Relaxed structures: amorphous As44Sb13Ge6Te37

A learned potential made each cell by melting and quenching, and DFT then relaxed it at 0 K.

A cell of the glass, with its volume free (As43Ge6Sb13Te36), relaxed in r2SCAN+rVV10:
98
Lattice="14.4267 0 0 0 14.4267 0 0 0 14.4267" pbc="T T T"
Te 5.45 9.361 0.086
As 11.629 0.783 0.157
As 10.737 7.471 0.314
Sb 2.792 10.497 0.387
As 12.488 9.245 0.532
Sb 6.035 3.098 0.599
As 0.151 4.815 0.726
Te 7.177 6.308 1.158
As 1.184 2.667 1.301
Te 7.18 11.101 1.332
Sb 8.71 2.495 1.472
Te 11.177 11.195 1.731
As 11.344 5.823 2.051
Ge 12.852 14.361 2.172
As 0.198 12.521 2.276
Ge 9.054 4.98 2.498
Te 2.999 6.814 2.49
As 2.357 13.819 2.536
Te 13.874 8.408 2.557
As 13.693 2.189 2.816
As 5.577 0.549 2.977
As 8.884 13.617 2.952
Ge 5.526 6.642 3.204
Te 3.575 11.562 3.273
Te 8.624 8.839 3.522
As 7.808 1.29 3.755
As 3.412 3.759 3.827
As 11.837 7.395 3.919
As 11.098 14.125 4.031
As 5.84 4.387 4.191
As 6.095 8.861 4.185
Ge 11.914 11.801 4.191
Ge 5.616 12.849 4.327
As 4.153 1.57 4.729
As 7.929 12.107 4.688
As 14.266 12.34 4.719
As 0.684 2.063 4.845
As 2.125 0.045 4.962
Te 8.822 4.823 5.131
Te 13.489 5.878 5.256
As 0.711 10.076 5.311
Te 2.844 7.19 5.355
Te 11.657 2.775 5.705
Sb 9.197 7.524 6.024
As 2.904 4.634 6.093
Te 10.943 10.425 6.168
As 13.486 1.005 6.384
As 5.371 4.649 6.623
Te 6.47 7.998 6.648
As 7.61 13.611 6.663
Te 5.598 2.04 6.939
Te 5.091 12.789 6.908
Ge 13.372 10.003 7.04
Sb 9.385 1.619 7.103
Te 2.53 10.625 7.118
Sb 11.77 5.032 7.511
As 10.776 13.893 7.97
Te 2.422 1.752 8.27
As 13.267 7.866 8.273
As 8.806 12.457 8.521
Te 14.286 4.408 8.613
Te 13.721 12.063 8.622
As 14.218 1.784 8.666
Te 9.608 3.267 9.324
Te 2.743 6.86 9.346
Sb 7.889 9.442 9.588
Te 7.619 6.557 9.707
As 11.613 0.207 10.141
As 0.484 8.121 10.102
Te 11.584 8.793 10.125
Te 5.226 10.382 10.129
Sb 1.348 10.756 10.111
Te 3.101 14.301 10.225
Te 7.423 13.841 10.299
Te 5.627 3.453 10.577
As 11.281 6.321 11.014
Sb 11.712 12.125 11.117
Sb 9.449 1.022 11.464
Sb 4.269 7.576 11.645
As 13.041 3.118 11.921
As 9.045 6.761 11.945
As 1.112 3.005 11.981
Sb 4.02 1.78 12.16
Te 8.81 9.887 12.213
Te 14.163 11.822 12.478
Sb 6.256 11.513 12.603
Te 1.957 8.793 12.708
As 13.291 0.782 12.781
Te 9.107 4.224 12.81
As 6.51 4.598 12.806
As 1.194 5.249 12.976
As 12.492 6.547 13.183
Te 3.528 12.718 13.371
Te 10.175 13.259 13.512
Te 6.273 0.649 13.575
As 1.093 1.233 13.739
Te 3.628 5.562 13.811
As 12.462 4.206 14.076

A cell of the glass, with its volume free (As45Ge6Sb13Te38), relaxed in r2SCAN+rVV10:
102
Lattice="14.6896 0 0 0 14.6896 0 0 0 14.6896" pbc="T T T"
As 14.129 2.741 0.044
Te 8.621 7.27 0.276
Sb 6.467 1.807 0.512
Te 10.606 14.649 0.475
Te 4.833 9.001 0.595
As 1.847 2.559 0.736
As 12.531 11.842 0.653
As 2.367 4.999 0.952
As 4.866 4.916 1.11
Ge 2.328 12.052 1.063
As 11.644 6.935 1.309
Te 0.41 13.841 1.409
Sb 8 14.125 1.384
As 14.072 9.991 1.451
As 7.853 5.13 1.704
As 10.563 2.931 2.115
Ge 13.04 3.317 2.253
As 4.355 7.067 2.29
Sb 7.751 9.356 2.677
Te 13.573 5.871 2.841
Te 11.037 11.901 2.837
As 9.877 5.064 3.217
As 3.386 11.299 3.171
As 4.954 13.195 3.181
Te 6.484 2.536 3.261
Te 2.05 4.35 3.483
Te 3.348 0.528 3.595
As 11.985 9.557 3.574
As 8.084 0.495 3.88
As 10.463 1.283 3.964
Te 1.273 8.375 4.005
Te 6.281 7.375 4.069
Te 13.923 1.785 4.212
Te 9.812 8.29 4.34
As 1.287 12.053 4.275
As 2.617 6.393 5.146
Te 8.006 10.949 5.108
As 8.599 4.359 5.243
As 1.705 14.214 5.358
Sb 6.11 12.89 5.606
Sb 12.899 13.028 5.632
Te 12.538 3.851 5.862
As 10.096 2.6 6.052
Te 12.788 10.231 6.061
Sb 1.36 10.212 6.213
Sb 5.171 0.968 6.474
Te 4.284 3.717 6.595
Te 10.445 13.972 6.563
Te 0.835 5.793 7.018
Te 11.815 6.643 7.013
Ge 9.31 5.845 7.16
Te 4.048 11.596 7.254
Te 7.845 7.956 7.359
As 3.096 14.101 7.415
Te 4.155 8.055 7.77
As 7.486 1.236 7.931
As 0.314 1.671 7.911
Te 14.15 12.67 8.214
Sb 8.615 12.535 8.272
As 13.268 3.347 8.381
Sb 2.841 4.752 8.788
Sb 6.842 3.556 9.103
Sb 11.43 8.815 9.125
Sb 11.518 1.385 9.179
Te 9.544 4.381 9.316
As 2.073 2.294 9.5
As 0.842 9.996 9.506
As 13.914 0.201 9.588
As 2.23 7.901 9.643
As 6.714 10.356 9.686
Sb 6.08 7.748 9.838
As 10.48 11.521 9.915
As 8.032 14.545 9.912
Te 5.32 13.797 10.371
As 2.449 13.523 10.512
Te 13.673 8.728 10.874
Ge 8.72 10.255 11.087
Te 9.788 7.835 11.228
As 2.008 11.262 11.403
As 0.646 2.557 11.518
Te 11.549 13.225 11.541
As 5.503 11.415 11.617
Te 6.676 2.432 11.714
Te 0.386 5.124 11.66
Te 3.736 8.391 11.688
Te 11.534 2.283 11.897
Ge 9.688 0.332 12.481
As 7.453 4.704 12.762
As 14.666 11.562 12.829
Ge 2.395 14.257 12.807
Te 2.89 2.236 12.976
Te 7.717 11.464 13.169
As 5.24 5.595 13.44
As 0.065 13.965 13.529
As 6.38 7.761 13.584
Te 11.538 5.212 13.953
Te 11.099 10.063 13.969
As 14.165 5.153 14.156
Te 4.212 13.245 14.415
As 13.044 8.383 14.536
As 1.224 10.245 14.504
As 8.509 3.465 14.639

A cell of the glass, with its volume free (As43Ge6Sb13Te36), relaxed in r2SCAN+rVV10:
98
Lattice="14.5162 0 0 0 14.5162 0 0 0 14.5162" pbc="T T T"
Te 9.008 6.565 0.083
As 1.065 10.089 0.147
Te 3.568 10.782 0.079
Sb 10.109 14.065 0.134
Te 11.573 10.448 0.575
As 0.889 7.641 0.719
Ge 5.43 8.809 0.666
As 6.89 12.983 0.651
Sb 2.912 3.415 1.542
Te 3.21 6.864 1.622
Te 12.386 0.255 1.68
As 6.502 1.69 1.877
Te 2.372 0.644 2.048
As 11.714 4.632 2.048
Te 14.158 3.762 2.086
As 11.97 7.091 2.361
Te 0.819 11.537 2.39
As 9.74 10.75 2.488
Ge 13.242 10.035 2.603
As 5.475 12.326 2.587
As 5.341 3.706 2.654
Ge 4.817 0.157 2.887
As 14.262 7.792 2.904
As 9.309 13.222 2.892
As 5.971 7.656 3.297
As 9.069 6.988 3.462
Sb 1.633 4.43 4.011
Sb 3.657 8.908 3.981
As 8.539 4.638 4.055
As 7.387 12.3 4.177
As 10.998 4.322 4.426
As 7.845 8.843 4.466
Te 11.516 10.394 4.525
As 11.202 6.808 4.708
Sb 13.558 1.37 4.797
As 8.772 1.353 5.007
As 1.635 1.985 5.209
Te 5.069 3.092 5.205
Te 14.056 13.096 5.23
Te 10.57 13.888 5.166
As 4.656 0.485 5.306
As 5.831 6.334 5.534
Te 4.815 11.076 5.696
Te 3.358 7.077 6.134
Te 0.741 9.573 6.096
Sb 7.038 14.131 6.111
As 7.983 4.687 6.472
Te 13.878 5.499 6.66
As 7.081 8.155 6.728
Te 1.672 13.346 7.001
Te 9.487 2.594 7.238
Sb 13.046 8.033 7.222
Te 12.319 1.391 7.374
Sb 9.301 6.777 7.507
Te 1.566 2.984 7.637
Ge 3.941 10.859 8.082
Te 8.621 11.068 8.083
As 1.438 10.962 8.214
As 3.332 1.435 8.8
As 12.594 11.367 8.915
As 2.205 5.68 9.152
Sb 13.659 13.888 9.234
Te 4.951 12.939 9.348
Te 11.767 4.655 9.386
Te 5.172 8.905 9.368
As 9.938 14.335 9.553
As 1.994 8.1 9.72
Te 5.183 3.115 9.754
As 14.061 7.995 9.765
As 10.365 11.934 9.864
As 4.534 5.715 9.994
Te 7.993 6.173 9.95
Sb 6.942 11.253 10.376
As 0.327 2.497 10.773
As 11.854 0.562 10.914
Ge 13.579 5.861 10.882
Te 10.452 8.777 10.859
As 2.436 1.241 11.122
As 9.8 4.629 11.14
Sb 13.034 9.969 11.244
Te 1.262 13.384 11.203
As 1.23 4.788 11.285
Te 8.093 13.996 11.446
As 4.213 9.788 11.91
As 2.384 8.128 12.141
As 4.036 6.225 12.445
Ge 10.449 6.647 12.415
Sb 7.64 2.509 12.544
Te 12.024 13.058 12.585
As 5.771 8.007 12.731
Te 14.044 2.341 13.296
Te 12.858 6.334 13.305
Te 5.061 13.873 13.481
Te 6.833 5.08 13.761
As 5.492 1.864 14.113
Sb 14.299 14.171 14.078
Te 9.859 2.297 14.281
Te 7.566 10.627 14.322

A cell of the glass, with its volume free (As45Ge6Sb13Te38), relaxed in r2SCAN+rVV10:
102
Lattice="14.5817 0 0 0 14.5817 0 0 0 14.5817" pbc="T T T"
Te 7.957 13.908 0.094
As 4.545 9.766 0.24
Te 11.235 12.001 0.168
As 10.317 4.217 0.317
Sb 5.876 1.299 0.402
Te 0.553 12.217 0.521
Te 0.817 6.259 0.992
As 6.946 4.989 1.527
As 7.414 7.453 1.5
As 13.693 14.203 1.652
Te 9.26 10.91 1.759
As 2.744 12.938 1.843
Te 2.156 2.804 1.928
Te 3.461 8.328 2.097
As 1.318 0.368 2.444
Sb 10.546 8.45 2.453
As 9.158 4.273 2.575
As 12.985 9.575 2.603
Sb 10.36 0.197 2.706
Te 8.075 1.914 2.918
Ge 14.005 7.352 3.031
As 5.883 8.45 3.164
Te 5.969 12.204 3.641
Te 12.233 2.069 3.709
Te 12.072 5.809 3.723
As 2.16 11.852 4.019
As 4.861 0.014 4.077
Te 3.702 3.267 4.236
As 5.46 6.4 4.461
Te 1.452 7.159 4.642
As 4.218 10.622 4.798
As 0.988 0.687 4.856
Te 9.858 13.225 5.014
Te 12.678 10.209 5.101
As 14.087 13.28 5.067
As 7.753 6.101 5.377
As 2.912 13.775 5.412
Sb 14.453 4.669 5.538
Te 8.331 9.46 5.869
Sb 6.53 0.487 6.19
Ge 12.029 14.078 6.225
As 11.454 1.877 6.282
Sb 11.365 8.007 6.415
Te 6.698 3.916 6.454
As 4.731 7.522 6.583
Sb 2.528 4.178 6.681
Te 1.075 10.19 7.023
As 4.055 11.554 7.121
As 7.114 7.585 7.309
As 6.333 12.599 7.287
Te 10.306 5.038 7.44
As 0.483 12.779 7.357
Te 13.659 2.47 7.513
Te 13.881 6.692 7.465
As 8.608 11.517 7.452
As 2.28 1.681 7.722
Ge 4.632 5.436 8.139
Te 4.927 1.475 8.324
Te 12.634 12.699 8.375
Te 9.229 0.961 8.643
As 4.516 9.701 8.728
As 11.04 9.527 8.762
Sb 8.39 3.667 8.987
Sb 12.414 4.99 9.398
Te 2.333 6.579 9.442
As 2.11 9.778 9.445
As 13.267 8.856 9.736
As 6.269 13.112 9.725
Ge 8.035 11.384 9.859
Te 9.386 7.829 9.985
Te 2.34 12.451 10.252
Te 1.816 1.646 10.368
Te 6.361 5.737 10.467
As 4.718 11.399 10.57
As 12.689 1.187 10.718
As 7.3 9.255 10.804
Te 10.107 12.549 10.928
As 14.285 3.066 11.18
As 12.409 7.088 11.189
Sb 8.576 0.377 11.425
Te 10.208 4.318 11.47
Sb 4.136 7.064 11.603
Sb 4.844 3.134 11.713
Te 13.668 10.486 11.847
Ge 10.728 1.849 12.066
As 0.052 6.481 12.185
Te 13.555 14.1 12.503
Sb 10.96 9.949 12.793
Te 4.095 0.534 12.898
As 7.134 2.689 13.08
Te 6.34 12.159 13.084
Te 2.462 9.757 13.155
As 7.788 9.909 13.165
Te 3.575 4.992 13.476
As 0.382 2.987 13.596
As 0.148 8.418 13.792
As 8.071 4.815 13.862
As 13.607 5.068 14.016
As 6.233 8.091 13.966
Ge 13.295 1.302 14.389
Te 11.21 7.59 14.427
As 10.821 1.774 14.529

A cell of the glass, with its volume free (As43Ge6Sb13Te36), relaxed in r2SCAN+rVV10:
98
Lattice="14.4443 0 0 0 14.4443 0 0 0 14.4443" pbc="T T T"
As 2.305 13.056 0.132
As 9.793 9.605 0.258
As 4.286 0.067 0.446
As 11.406 0.484 0.376
Te 3.597 9.722 0.414
Te 6.676 6.896 0.495
As 9.933 5.013 0.604
Ge 11.82 6.61 0.553
As 6.16 11.503 0.716
Te 6.876 2.129 0.914
Te 13.987 10.187 1.247
Te 0.907 0.574 1.322
As 12.766 2.314 1.283
Te 8.834 11.84 1.482
Te 14.032 5.834 1.756
Sb 4.6 4.067 1.909
Ge 4.766 7.91 1.946
As 10.867 8.339 2.053
As 10.613 3.3 2.208
As 11.772 13.453 2.328
Sb 8.778 6.603 2.467
Te 5.307 13.215 2.529
Te 2.941 6.414 2.971
As 14.131 13.599 3.197
Te 3.625 1.882 3.696
Te 6 9.358 3.693
As 10.403 0.446 3.783
Sb 7.94 2.428 3.807
Sb 0.958 2.958 3.788
As 2.015 10.104 3.94
As 12.149 4.143 3.953
As 8.373 11.628 4.136
As 11.966 10.648 4.208
Te 6.415 4.848 4.323
As 9.747 9.659 4.754
As 2.324 12.423 4.899
Ge 12.041 1.852 5.039
As 14.286 0.816 5.087
As 13.046 8.641 5.201
As 3.935 9.307 5.345
Te 10.562 5.613 5.47
As 9.647 13.318 5.499
Te 6.767 0.635 5.826
As 0.817 9.39 6.038
As 4.42 11.668 6.003
As 9.206 3.442 6.133
Te 1.339 4.602 6.098
As 11.7 12.125 6.206
As 0.407 11.795 6.365
Sb 4.354 1.864 6.475
Te 7.63 7.592 6.719
Sb 5.368 4.558 6.906
As 10.103 10.44 7.12
As 11.213 2.539 7.27
Te 11.925 8.643 7.611
As 0.285 2.839 7.727
As 7.7 3.772 8.065
Te 10.368 0.287 8.185
Ge 3.686 11.588 8.351
As 8.774 5.973 8.451
Te 7.284 12.171 8.598
Te 1.195 12.207 8.807
Te 4.2 9.036 9.014
Te 2.291 1.877 9.229
Sb 7.073 9.313 9.209
Te 0.626 6.834 9.426
As 14.087 4.406 9.613
As 5.084 13.208 9.571
Te 12.174 11.994 9.718
Sb 3.158 5.691 9.98
Sb 8.02 1.019 10.325
Te 12.484 1.53 10.355
Te 7.276 6.376 10.595
As 1.62 3.714 10.991
Te 9.75 9.53 11.08
Te 11.357 5.91 11.173
Te 5.432 1.972 11.454
Sb 12.641 9.714 11.549
Ge 11.615 13.793 11.483
Te 1.34 9.888 11.776
As 4.452 12.262 11.837
Te 9.386 2.981 11.856
Ge 4.135 9.097 11.943
Te 9.092 13.47 12.142
Te 2.309 13.964 12.092
As 9.27 7.195 12.199
Te 6.685 10.018 12.162
As 14.153 1.59 12.433
Te 3.867 6.505 12.576
As 12.852 7.197 12.855
Sb 6.923 3.793 12.994
As 13.181 13.928 13.425
As 5.98 13.385 13.473
As 12.978 3.429 13.571
As 0.528 4.901 13.874
Sb 11.984 11.108 14
Sb 1.138 8.362 14.155
Te 2.602 3.221 14.334

A cell of the glass, with its volume free (As45Ge6Sb13Te38), relaxed in r2SCAN+rVV10:
102
Lattice="14.5757 0 0 0 14.5757 0 0 0 14.5757" pbc="T T T"
Sb 14.007 8.768 0.325
Te 6.184 12.392 0.307
Te 7.648 1.677 0.522
As 8.871 8.98 0.555
As 10.196 11.379 0.626
Te 0.059 12.11 0.643
Sb 9.055 4.977 0.735
Te 1.606 6.905 0.661
Sb 5.299 9.701 0.704
Te 11.179 14.058 0.739
As 10.352 7.267 1.45
Te 3.143 14.289 1.351
Te 13.062 4.499 1.644
Sb 0.378 0.116 1.778
As 3.522 11.729 2.131
Te 2.556 3.227 2.214
As 5.922 2.003 2.535
Ge 0.876 5.191 2.463
Te 7.351 8.903 2.64
As 10.355 2.27 2.808
As 5.799 4.374 3.249
Sb 12.21 10.956 3.272
As 8.308 13.679 3.277
As 10.691 14.409 3.322
As 12.668 2.845 3.637
Te 3.411 7.551 3.556
Te 13.628 8.533 3.645
As 1.901 10.677 3.707
As 8.095 4.876 4.028
As 5.036 12.132 4.08
As 0.957 12.885 4.219
Ge 7.391 1.118 4.335
As 4.239 14.432 4.515
As 9.135 2.786 4.897
Te 1.25 6.189 4.875
As 10.389 9.698 4.857
As 10.904 6.233 5.1
As 8.015 11.964 5.066
As 12.855 4.706 5.283
Te 0.739 1.396 5.418
As 4.84 8.776 5.425
Te 4.521 3.719 5.474
As 3.474 10.879 5.614
Te 13.385 12.251 5.577
As 12.148 8.262 5.887
As 2.307 13.917 6.041
As 10.331 11.861 6.065
As 5.901 0.554 6.241
As 7.398 5.913 6.173
Sb 11.884 1.076 6.591
As 6.713 12.922 6.903
As 6.66 3.65 7
As 9.653 5.735 7.217
As 0.638 3.201 7.347
As 12.773 3.516 7.456
Te 3.884 7.426 7.469
Te 0.289 9.175 7.917
Te 7.18 9.299 7.984
As 14.348 6.619 8.175
Te 9.591 1.387 8.282
Te 9.745 8.202 8.267
Ge 8.42 13.631 8.544
Te 13.112 13.999 8.493
Te 10.05 11.553 8.647
Ge 1.587 12.876 8.647
As 6.046 7.12 8.976
Te 4.077 11.493 9.108
Te 5.274 3.954 9.203
Ge 0.663 2.064 9.535
Te 2.722 0.492 9.703
Te 1.869 5.918 9.696
As 12.407 6.371 9.743
Sb 2.185 9.566 10.252
As 11.747 2.899 10.373
As 13.333 1.003 10.627
Te 7.165 14.353 10.715
Sb 7.559 3.135 10.838
As 12.688 8.6 10.808
Te 0.292 11.731 10.892
Te 8.511 5.8 11.043
As 0.874 3.978 11.075
As 4.971 8.1 11.076
As 13.121 4.713 11.485
Te 7.579 10.775 11.582
Te 11.375 12.56 11.819
Sb 5.085 12.295 11.853
Te 4.043 6.015 12.193
Te 0.22 7.924 12.245
As 10.902 8.566 12.546
Te 10.364 2.332 12.623
Te 4.069 1.951 12.903
As 10.233 4.959 12.856
Sb 6.948 8.399 13.128
Te 3.187 10.336 13.082
Sb 1.821 12.94 13.13
Ge 6.346 3.177 13.324
Sb 8.817 12.808 13.341
As 11.914 10.663 13.524
Te 0.114 1.296 13.659
Sb 1.937 3.452 13.978
As 12.015 7.064 14.208
Te 6.256 5.574 14.508
